Relaxed surfaces of Mn2AlC (P63/mmc)

Miller indices refer to the conventional cell with roughly a = 2.9 Å, c = 12.4 Å. A slab's termination, or an adsorbate's site, needn't be the most stable one. Unless it was free, the lattice is the bulk crystal's, which may come from another functional.

A (10-10) slab (10 Al, 10 C and 20 Mn atoms), relaxed in r2SCAN:
40
Lattice="2.8545 0 0 0 12.8055 0 0 0 27.4642" pbc="T T F"
Al 1.427 9.604 7.223
Mn 0 7.477 8.014
Mn 0 11.731 8.013
C 1.427 0.074 8.677
C 1.427 6.329 8.678
Mn 0 1.023 9.588
Mn 0 5.38 9.588
Al 0 9.604 9.68
Al 1.427 3.201 10.304
Mn 1.427 7.504 10.437
Mn 1.427 11.705 10.437
C 0 0 11.257
C 0 6.402 11.257
Mn 1.427 1.087 12.077
Mn 1.427 5.316 12.077
Al 1.427 9.604 12.134
Al 0 3.201 12.837
Mn 0 7.492 12.918
Mn 0 11.716 12.918
C 1.427 0 13.732
C 1.427 6.403 13.732
Mn 0 1.089 14.546
Mn 0 5.313 14.546
Al 0 9.604 14.627
Al 1.427 3.201 15.33
Mn 1.427 7.49 15.387
Mn 1.427 11.719 15.387
C 0 0 16.207
C 0 6.403 16.207
Mn 1.427 1.101 17.027
Mn 1.427 5.302 17.027
Al 1.427 9.604 17.16
Al 0 3.201 17.784
Mn 0 7.425 17.876
Mn 0 11.783 17.876
C 1.427 6.477 18.786
C 1.427 12.731 18.787
Mn 0 1.074 19.451
Mn 0 5.328 19.45
Al 1.427 3.201 20.241

A (20-21) slab (18 Al, 18 C and 36 Mn atoms, net moment 1.6 μB), relaxed in r2SCAN with the first 30 atoms held:
72
Lattice="2.8545 0 0 1.4272 25.73 0 0 0 26.9953" pbc="T T F"
Al 2.854 2.553 11.243
Mn 1.427 13.277 11.45
Mn 2.854 6.825 11.656
C 2.854 25.018 11.756
Mn 1.427 17.48 11.856
Mn 2.854 11.028 12.061
Al 1.427 21.752 12.268
C 1.427 5.661 12.371
Al 2.854 15.299 12.474
Mn 2.854 0.293 12.681
Mn 2.854 19.571 12.886
C 1.427 12.034 12.986
Mn 2.854 4.496 13.086
Mn 2.854 23.774 13.291
Al 2.854 8.768 13.499
C 1.427 18.407 13.601
Al 1.427 2.316 13.704
Mn 2.854 13.04 13.911
Mn 1.427 6.587 14.116
C 1.427 24.78 14.216
Mn 2.854 17.243 14.317
Mn 1.427 10.79 14.522
Al 2.854 21.514 14.729
C 2.854 5.423 14.832
Al 1.427 15.062 14.934
Mn 1.427 0.056 15.141
Mn 1.427 19.334 15.346
C 2.854 11.796 15.447
Mn 1.427 4.259 15.547
Mn 1.427 23.537 15.752
Mn 2.854 11.538 7.203
Al 1.427 22.231 7.421
C 1.427 12.634 7.962
Mn 2.854 20.027 8.006
Mn 2.854 24.275 8.429
Al 2.854 9.146 8.559
C 1.427 18.817 8.554
Mn 2.854 13.48 8.986
Mn 1.427 6.998 9.226
C 1.427 25.358 9.198
Mn 2.854 17.788 9.373
Mn 1.427 11.223 9.601
C 2.854 5.797 9.792
Al 1.427 15.564 9.936
Al 2.854 21.985 9.852
Mn 1.427 0.484 10.202
Mn 1.427 19.813 10.418
C 2.854 12.264 10.518
Mn 1.427 4.776 10.621
Mn 1.427 24.005 10.828
Al 1.427 8.997 11.046
C 2.854 18.639 11.134
Al 2.854 2.074 16.119
Al 1.427 8.523 16.064
C 2.854 18.188 16.068
Mn 1.427 12.813 16.374
Mn 2.854 6.28 16.594
C 2.854 24.441 16.747
Mn 1.427 17.016 16.785
Mn 2.854 10.626 17.018
Al 1.427 21.261 17.173
Al 2.854 14.847 17.345
C 1.427 5.248 17.411
Mn 1.427 25.489 17.56
Mn 2.854 19.102 17.814
Mn 2.854 4.035 17.962
C 1.427 11.49 18.017
Al 1.427 1.841 18.545
C 1.427 18.059 18.628
Mn 2.854 12.574 18.79
Mn 2.854 16.843 19.169
Al 1.427 14.643 19.774
